Relaxed structures: amorphous Si64Ca28Al8 oxynitride with 40% N

A learned potential made each cell by melting and quenching, and DFT then relaxed it at 0 K.

A cell of the glass, with its volume free (Al3Ca12N23O34Si26), relaxed in r2SCAN+rVV10:
98
Lattice="10.7924 0 0 0 10.7924 0 0 0 10.7924" pbc="T T T"
Si 9.731 2.293 0.063
O 3.706 9.927 0.249
N 5.442 2.476 0.267
Al 0.809 4.955 0.383
O 2.838 2.596 0.649
N 0.175 3.253 0.846
N 2.417 5.817 0.844
Si 4.117 5.826 0.862
N 4.733 7.447 0.933
Si 7.817 0.209 1.023
N 9.398 0.975 1.137
Si 3.763 8.758 1.371
N 7.674 9.396 1.415
Si 9.266 8.846 1.46
Ca 4.48 0.942 1.745
Si 1.495 2.589 1.733
Ca 6.707 3.736 1.723
O 2.116 8.383 1.656
N 0.158 6.096 1.783
Si 1.693 6.779 1.978
O 6.98 1.094 2.223
N 4.7 4.894 2.166
O 8.854 7.52 2.423
Si 10.301 0.598 2.546
O 10.309 9.698 2.516
N 1.133 1.148 2.595
Ca 6.532 7.677 2.598
O 4.339 9.534 2.728
O 8.524 5.035 2.849
Si 9.682 6.212 2.823
O 2.095 3.715 2.858
Si 3.774 3.979 3.231
N 4.274 2.422 3.635
O 2.116 6.859 3.628
Si 7.588 1.388 3.743
N 9.255 1.029 3.921
Ca 1.37 9.245 3.934
N 7.187 3.069 3.996
Si 8.333 4.236 4.336
O 4.682 7.428 4.305
O 6.673 9.06 4.341
O 10.249 6.328 4.37
Al 4.813 9.182 4.449
O 9.841 3.515 4.53
Si 3.375 6.617 4.712
Ca 1.055 4.61 4.778
N 3.576 4.952 4.752
N 6.514 0.812 4.943
Ca 2.466 1.436 4.9
Al 5.612 2.426 4.852
O 3.362 10.03 5.172
Si 9.817 1.979 5.279
N 8.063 5.315 5.593
O 0.066 9.39 5.589
Si 6.794 10.101 5.607
O 0.47 1.613 5.805
Si 9.53 6.105 5.887
O 2.805 7.217 6.119
O 2.296 3.282 6.248
Si 3.667 4.125 6.267
N 5.088 3.223 6.425
O 9.037 7.596 6.38
O 8.259 9.996 6.371
Si 9.661 9.102 6.539
N 5.501 9.442 6.526
O 8.868 2.197 6.572
N 10.745 5.393 6.833
Si 3.943 10.102 6.804
O 4.058 0.92 7.04
Ca 6.783 7.371 7.07
Ca 7.402 3.864 7.351
O 3.566 5.082 7.568
Si 2.86 7.744 7.694
Si 4.887 2.145 7.768
Ca 0.644 2.959 7.814
N 2.88 9.398 7.874
O 6.164 5.554 8.175
O 9.967 9.323 8.161
Ca 8.524 0.639 8.259
N 6.427 2.055 8.407
Si 0.29 6.051 8.351
O 1.501 7.199 8.454
O 4.219 7.233 8.545
Si 4.642 5.626 8.675
O 3.754 2.618 8.901
O 9.742 6.761 8.935
O 7.679 8.339 9.013
Si 9.266 8.278 9.349
O 10.177 1.83 9.36
O 0.67 4.863 9.403
Ca 1.503 9.393 9.925
Si 6.703 1.988 10.067
Ca 5.91 9.127 10.099
N 4.385 4.899 10.19
N 7.164 0.398 10.3
Si 4.075 3.192 10.424
O 8.126 2.939 10.606
N 10.045 8.71 10.77

A cell of the glass, with its volume free (Al3Ca11N23O35Si27), relaxed in r2SCAN+rVV10:
99
Lattice="10.8206 0 0 0 10.8206 0 0 0 10.8206" pbc="T T T"
O 2.977 3.86 0.03
Ca 2.716 1.495 0.254
O 10.466 1.569 0.281
O 5.29 5.046 0.391
N 5.108 0.649 0.642
N 9.344 3.989 0.635
N 3.916 8.796 0.644
Si 6.392 1.76 0.663
O 3.037 6.294 0.786
O 8.674 8.745 0.809
N 7.965 1.292 1.062
Si 9.235 2.392 1.097
Si 3.782 4.811 1.07
Ca 10.34 10.268 1.135
O 0.145 6.738 1.168
Si 7.336 8.036 1.32
Si 4.86 10.048 1.436
Ca 0.53 4.488 1.518
O 5.943 2.938 1.775
Si 3.505 7.545 1.801
O 6.286 9.236 1.753
O 1.652 10.786 1.756
O 9.989 2.629 2.557
O 3.384 4.31 2.55
N 7.582 6.934 2.647
Si 0.718 7.261 2.581
N 2.144 8.231 2.611
N 4.591 6.946 2.92
Si 2.287 9.944 2.973
N 4.015 10.259 3.014
Ca 7.606 0.237 3.147
O 1.208 5.852 3.227
Si 6.167 3.074 3.406
N 10.322 8.199 3.368
N 9.896 0.049 3.486
Si 6.13 6.321 3.546
Si 10.461 1.588 3.682
O 1.265 1.926 3.822
Si 8.72 7.657 3.753
O 7.506 2.32 3.915
O 5.047 1.895 4.026
N 6.179 4.676 4.029
Al 2.564 5 3.964
O 7.883 9.039 4.16
Si 4.642 0.344 4.307
Si 10.63 9.623 4.388
N 1.483 10.09 4.548
Al 4.12 7.352 4.789
N 5.978 7.308 5.019
O 5.949 10.344 4.966
O 10.154 2.306 5.168
N 1.487 4.182 5.224
O 8.866 6.986 5.242
Si 0.981 2.65 5.298
Si 6.692 8.838 5.347
N 3.395 5.82 5.409
Ca 8.297 3.639 5.532
O 3.641 0.424 5.584
O 10.075 9.258 5.889
Si 2.056 0.098 5.971
O 3.71 8.486 6.01
Si 2.207 5.12 6.428
Ca 5.51 5.213 6.412
N 1.598 1.682 6.534
Si 8.992 8.15 6.47
O 9.623 4.77 6.777
N 7.483 8.809 6.846
Ca 5.356 1.143 7.177
O 1.126 6.188 7.158
N 6.564 3.206 7.322
N 1.987 9.904 7.347
Si 3.524 9.129 7.449
Si 10.385 5.817 7.645
N 2.776 4.192 7.724
O 9.657 7.348 7.738
O 4.859 9.947 7.838
Si 2.288 2.54 7.91
O 3.642 1.833 8.465
Ca 6.094 8.382 8.701
Si 7.351 3.25 8.767
O 5.424 6.061 8.793
O 3.498 8.139 8.833
Si 1.148 9.964 8.844
O 10.598 10.811 8.895
O 9.031 2.834 8.979
O 1.165 2.413 9.094
Ca 4.554 3.71 9.145
N 10.503 5.39 9.304
Al 10.446 1.687 9.352
Ca 2.033 5.978 9.375
N 7.614 4.832 9.517
N 1.147 8.522 9.845
O 2.494 10.53 9.787
O 6.425 2.439 9.923
Si 9.258 4.437 9.894
Si 6.318 5.758 10.12
Ca 9.933 7.507 10.202
Si 2.798 8.939 10.177
O 6.791 7.211 10.773

A cell of the glass, with its volume free (Al4Ca12N24O36Si27), relaxed in r2SCAN+rVV10:
103
Lattice="10.9529 0 0 0 10.9529 0 0 0 10.9529" pbc="T T T"
N 1.472 0.746 0.246
N 1.213 3.873 0.251
O 6.339 7.402 0.517
O 9.263 7.968 0.544
O 3.61 9.811 0.601
Si 1.706 2.392 0.917
Ca 5.406 2.658 0.884
Al 7.615 8.578 0.91
O 8.684 0.294 0.981
Si 1.598 5.402 1.039
Si 6.759 5.925 1.05
Si 10.828 7.854 1.035
Ca 9.267 4.515 1.44
O 5.271 5.104 1.401
O 7.641 2.728 1.478
N 0.23 6.243 1.469
N 3.225 2.285 1.761
Si 7.956 1.296 2.085
Ca 10.861 0.127 2.215
O 2.659 5.232 2.345
O 0.814 2.326 2.396
N 7.776 6.062 2.397
O 10.925 8.798 2.427
Si 4.258 5.376 2.643
Ca 3.051 9.008 2.601
N 7.529 8.962 2.783
N 6.589 0.69 2.9
O 9.254 1.41 3.146
Si 2.302 1.846 3.098
O 4.477 6.862 3.274
Si 7.926 7.378 3.415
N 2.024 0.265 3.548
Si 6.53 10.087 3.671
O 9.735 4.041 3.828
O 4.692 4.367 3.83
Ca 0.807 5.098 4.029
Si 10.893 8.168 3.963
N 5.037 9.245 4.012
O 1.161 7.184 4.111
O 9.425 7.447 4.208
Si 9.442 2.531 4.364
O 2.536 2.851 4.418
Si 5.411 7.545 4.484
Al 6.57 1.512 4.612
N 6.965 7.085 4.793
O 7.868 2.645 4.898
Si 4.035 3.375 4.919
N 0.018 9.609 4.872
Si 1.53 10.428 4.908
O 2.6 9.167 4.953
O 5.053 2.187 5.116
Ca 7.944 4.938 5.223
N 6.75 10.757 5.352
O 10.479 2.034 5.468
Si 4.096 9.281 5.505
N 4.677 7.783 6.007
O 3.501 4.16 6.22
Ca 8.136 8.546 6.309
O 0.805 5.35 6.389
Ca 1.509 2.68 6.608
Si 0.093 9.573 6.633
N 1.374 10.869 6.6
N 4.202 10.383 6.775
Si 5.891 10.798 6.841
O 9.159 5.404 7.09
O 9.594 10.018 7.146
N 0.572 8.142 7.317
Si 1.299 6.665 7.461
Si 4.67 7.091 7.545
O 5.953 1.254 7.634
Ca 9.594 1.416 7.622
Si 10.586 4.864 7.597
N 5.372 5.564 7.619
Si 2.753 10.94 7.647
Si 3.807 4.934 7.679
O 6.732 9.742 7.739
O 3.125 1.559 7.757
O 7.875 3.086 7.808
N 2.997 6.546 7.78
O 10.819 3.31 7.946
O 7.758 7.569 8.483
Si 6.886 2.167 8.628
Ca 7.39 5.21 8.684
N 3.114 3.939 8.821
N 0.458 5.827 8.779
O 5.142 8.106 8.819
Al 4.065 2.407 8.983
Si 6.728 8.707 9.027
Ca 9.958 8.041 9.164
N 2.297 10.348 9.209
O 5.737 2.969 9.444
O 7.85 1.19 9.514
Al 1.757 4.787 9.651
N 10.111 10.725 9.699
Ca 2.991 8.097 10.02
Si 0.708 10.36 10.197
O 4.115 1.238 10.299
N 7.375 9.605 10.325
Si 8.544 10.873 10.3
Si 3.047 0.098 10.699
O 2.487 6.058 10.791
O 7.531 5.05 10.897
N 0.81 8.77 10.878

A cell of the glass, with its volume free (Al3Ca12N23O34Si26), relaxed in r2SCAN+rVV10:
98
Lattice="10.7781 0 0 0 10.7781 0 0 0 10.7781" pbc="T T T"
N 8.173 2.273 0.076
N 3.553 4.726 0.112
Si 7.259 8.87 0.299
N 3.07 9.794 0.287
Si 5.225 4.899 0.377
Si 1.83 8.653 0.421
Si 2.218 5.704 0.598
O 4.103 1.384 1.013
Si 10.22 9.287 0.968
N 9.852 0.182 1.065
Si 0.422 1.234 1.127
Ca 9.96 4.737 1.079
N 8.733 8.484 1.133
N 5.8 3.574 1.199
O 5.33 6.27 1.24
O 5.94 8.704 1.321
Si 7.329 2.82 1.505
Si 3.259 0.086 1.583
O 1.659 0.575 1.924
N 0.782 8.546 1.863
O 0.041 2.575 1.964
Si 4.92 2.387 2.088
O 1.523 5.782 2.125
Si 5.759 7.398 2.325
N 6.457 1.67 2.529
N 8.462 3.615 2.489
N 9.765 6.506 2.721
Si 8.665 7.825 2.736
Si 0.567 7.044 2.756
O 3.671 10.454 3.083
Si 9.71 2.697 3.223
N 7.165 7.232 3.213
O 3.92 2.783 3.283
O 4.472 7.361 3.36
Ca 1.626 9.847 3.78
N 8.982 1.284 3.917
N 9.218 9.097 3.884
Si 7.222 1.564 4.032
Ca 8.267 5.154 4.244
O 10.441 3.602 4.34
O 0.937 7.526 4.266
Ca 2.201 4.003 4.495
O 6.96 10.713 4.485
Si 8.669 10.519 4.652
Ca 4.103 1.127 4.917
Si 4.322 6.957 4.935
O 1.024 0.973 5.068
Al 10.317 8.23 5.107
N 7.085 2.708 5.251
Ca 6.952 8.361 5.287
O 5.794 6.256 5.414
N 3.093 6.049 5.555
O 9.003 7.184 5.662
O 4.566 8.466 5.695
O 0.46 9.418 6.028
O 3.012 2.802 6.145
Ca 9.532 2.526 6.185
O 2.892 10.342 6.203
O 8.667 10.41 6.283
Si 1.28 0.079 6.361
O 9.414 4.8 6.646
Si 6.416 2.734 6.79
Si 5.783 5.71 7.016
Si 8.879 6.28 7.021
Si 3.664 9.063 6.98
N 5.386 4.082 7.113
N 5.192 1.574 7.21
Si 2.99 6.402 7.24
Si 4.095 2.93 7.313
N 7.286 6.251 7.561
N 2.529 8.008 7.621
O 4.625 6.543 7.814
O 7.668 2.571 7.881
Ca 6.937 0.044 8.023
N 1.107 0.515 7.959
N 2.32 5.146 8.118
O 9.841 6.986 8.119
O 4.695 9.63 8.124
Ca 0.38 8.76 8.218
Ca 0.083 5.032 8.471
O 10.225 2.813 8.576
O 3.362 2.866 8.871
Si 0.09 1.336 8.968
O 9.458 0.522 9.239
Ca 3.465 0.578 9.253
Al 8.524 3.188 9.291
Al 7.429 6.077 9.398
Si 2.714 4.277 9.459
O 8.76 4.902 9.789
O 6.046 5.113 9.806
Ca 4.476 7.917 9.805
O 7.009 7.669 9.992
O 0.91 1.595 10.388
O 0.404 9.161 10.371
N 7.303 10.366 10.361
O 1.228 4.598 10.476
Si 8.574 0.615 10.68
N 2.372 7.185 10.707

A cell of the glass, with its volume free (Al3Ca11N23O35Si27), relaxed in r2SCAN+rVV10:
99
Lattice="10.7805 0 0 0 10.7805 0 0 0 10.7805" pbc="T T T"
Si 1.885 0.664 0.218
Ca 4.911 2.979 0.187
N 9.925 6.355 0.179
N 0.193 1.069 0.271
N 1.334 8.023 0.316
O 4.624 9.259 0.271
Si 8.242 9.209 0.664
Si 2.424 6.799 0.851
Si 10.345 2.411 1.077
O 1.617 5.46 1.228
N 7.854 4.988 1.305
Si 8.778 6.39 1.45
N 7.778 7.749 1.36
Ca 5.772 6.084 1.529
N 2.355 10.467 1.514
Al 4.176 10.248 1.675
O 5.315 0.749 1.807
N 8.81 2.218 1.767
Si 1.561 8.962 1.83
O 4.26 4.453 1.905
O 8.185 10.284 1.935
O 6.335 2.95 2.048
O 0.726 2.853 2.143
Si 7.829 3.573 2.153
N 2.939 7.736 2.154
Si 8.5 0.871 2.802
N 0.468 8.733 3.028
Si 5.777 1.721 3.056
O 9.279 6.385 3.062
Si 3.973 3.856 3.38
O 4.191 9.652 3.414
Ca 1.126 6.369 3.549
Si 3.867 8.078 3.495
O 9.909 0.67 3.558
O 5.387 7.29 3.585
Si 0.976 3.397 3.676
O 8.051 3.985 3.741
O 2.404 4.183 3.718
Ca 7.803 8.292 3.723
N 7.221 1.225 3.917
N 4.434 2.309 3.885
Si 9.193 5.091 4.133
N 10.694 4.5 4.237
O 4.755 4.869 4.476
O 1.164 2.062 4.603
Si 0.115 9.097 4.646
Ca 3.041 0.476 4.782
N 3.258 7.19 4.815
Si 10.715 0.997 4.951
Si 4.805 6.422 4.959
O 9.302 8.998 5.065
O 8.546 5.865 5.407
O 0.724 7.739 5.435
N 0.784 10.438 5.438
Al 7.827 1.955 5.616
O 9.599 1.779 5.873
Si 2.163 7.422 6.17
O 4.547 0.218 6.414
N 5.578 6.47 6.36
Ca 5.015 4.01 6.63
N 7.48 3.635 6.769
Si 8.249 5.269 6.898
N 1.705 5.915 6.88
O 6.649 9.046 6.966
N 7.075 1.017 7.075
O 2.782 8.554 7.07
Si 5.897 10.563 7.175
Ca 9.3 9.135 7.336
O 2.793 3.294 7.385
Si 6.363 7.42 7.476
O 9.794 4.991 7.607
N 7.729 6.528 7.916
Si 2.423 4.756 7.953
Si 0.341 6.007 8
Si 6.98 2.447 8.054
Ca 10.03 2.559 8.176
Ca 3.532 1.342 8.26
O 3.933 5.348 8.356
O 9.944 0.294 8.494
O 5.426 2.653 8.546
N 0.053 7.571 8.581
O 5.247 10.381 8.742
N 5.407 7.698 8.964
N 1.195 4.945 9.121
Ca 2.669 8.573 9.147
O 8.031 2.711 9.243
Si 4.767 6.179 9.475
O 1.491 10.451 9.636
Ca 8.088 4.943 9.789
Si 5.664 9.205 9.822
Si 10.564 10.649 9.889
O 5.778 5.179 10.199
Si 10.593 7.772 10.253
O 7.162 9.608 10.269
O 3.025 1.682 10.493
O 3.631 6.615 10.573
N 9.763 9.267 10.589
O 10.213 3.593 10.753
Al 0.444 4.991 10.776

A cell of the glass, with its volume free (Al4Ca12N24O36Si27), relaxed in r2SCAN+rVV10:
103
Lattice="10.9817 0 0 0 10.9817 0 0 0 10.9817" pbc="T T T"
Ca 4.476 4.661 0.019
O 7.184 4.709 0.022
Ca 0.853 6.443 0.087
O 2.543 7.955 0.129
Ca 2.872 0.868 0.531
N 0.393 2.622 0.587
O 0.859 10.412 0.862
O 9.427 6.027 0.993
N 6.73 0.356 1.187
O 2.202 4.79 1.196
O 7.217 6.984 1.235
Si 5.596 7.348 1.193
O 9.398 9.467 1.166
Si 7.971 5.314 1.348
Si 5.21 10.503 1.414
Si 1.639 3.336 1.636
O 5.623 8.92 1.675
Si 10.207 2.51 1.901
N 8.864 3.58 1.948
Si 10.474 10.388 1.935
O 2.97 2.456 2.1
Ca 2.392 8.948 2.171
N 9.676 0.923 2.308
N 4.761 6.454 2.345
O 0.822 7.113 2.353
N 3.896 10.83 2.384
Ca 7.891 8.712 2.551
Al 7.748 0.899 2.696
N 0.474 3.295 2.915
N 7.054 4.971 2.855
Ca 10.368 5.403 2.912
N 0.182 9.651 3.289
Si 8.013 3.693 3.431
Ca 2.763 5.752 3.438
Al 3.32 1.157 3.499
Si 5.882 6.018 3.557
Si 0.177 8.007 3.648
O 7.224 10.495 3.717
N 9.636 7.325 4
O 1.685 1.19 4.124
N 7.374 2.269 4.051
O 6.861 7.244 4.165
Si 1.148 2.733 4.424
O 2.365 3.806 4.599
O 9.09 4.366 4.557
N 1.552 7.643 4.68
O 4.967 5.622 4.839
Si 8.321 7.368 4.992
Ca 10.73 0.139 5.11
O 4.152 1.334 5.072
Si 7.282 10.286 5.35
N 10.918 2.472 5.539
O 8.077 8.891 5.522
Ca 4.295 3.68 5.727
Si 7.477 1.943 5.772
Si 9.779 3.61 5.857
O 5.689 10.334 5.946
N 8.244 0.464 6.025
Si 1.448 7.132 6.223
Ca 4.609 7.676 6.295
Si 4.911 0.771 6.425
O 8.222 6.481 6.358
O 8.491 2.95 6.602
N 6.031 2.046 6.745
O 10.342 4.741 6.899
N 2.682 6.28 6.851
O 0.229 7.572 7.142
O 10.771 10.226 7.224
O 6.399 8.121 7.462
N 3.241 3.723 7.734
Si 7.835 7.374 7.661
N 3.982 0.664 7.929
Ca 9.326 0.889 8.045
Si 10.583 8.833 7.989
Si 2.546 5.181 8.134
O 8.988 8.452 8.054
Si 10.575 4.443 8.463
Al 6.323 2.442 8.579
O 7.12 3.964 8.574
Si 3.484 2.356 8.695
O 10.636 2.837 8.809
N 4.131 8.683 8.751
O 1.004 5.128 8.874
N 7.433 6.681 9.14
Si 3.853 10.338 9.142
Al 6.026 8.112 9.265
O 7.207 1.082 9.372
O 9.424 5.035 9.416
Si 7.756 5.084 9.494
O 3.195 5.999 9.452
O 4.871 2.706 9.571
N 0.057 8.755 9.626
O 2.313 10.408 9.741
O 10.951 0.579 9.758
N 2.253 2.208 9.789
Si 0.628 2.112 9.95
Si 3.605 7.553 9.972
O 7.042 9.458 9.985
Si 0.76 10.148 10.178
Si 6.588 0.009 10.455
Ca 8.895 8.045 10.535
N 5.117 7.132 10.604
N 4.828 10.778 10.578
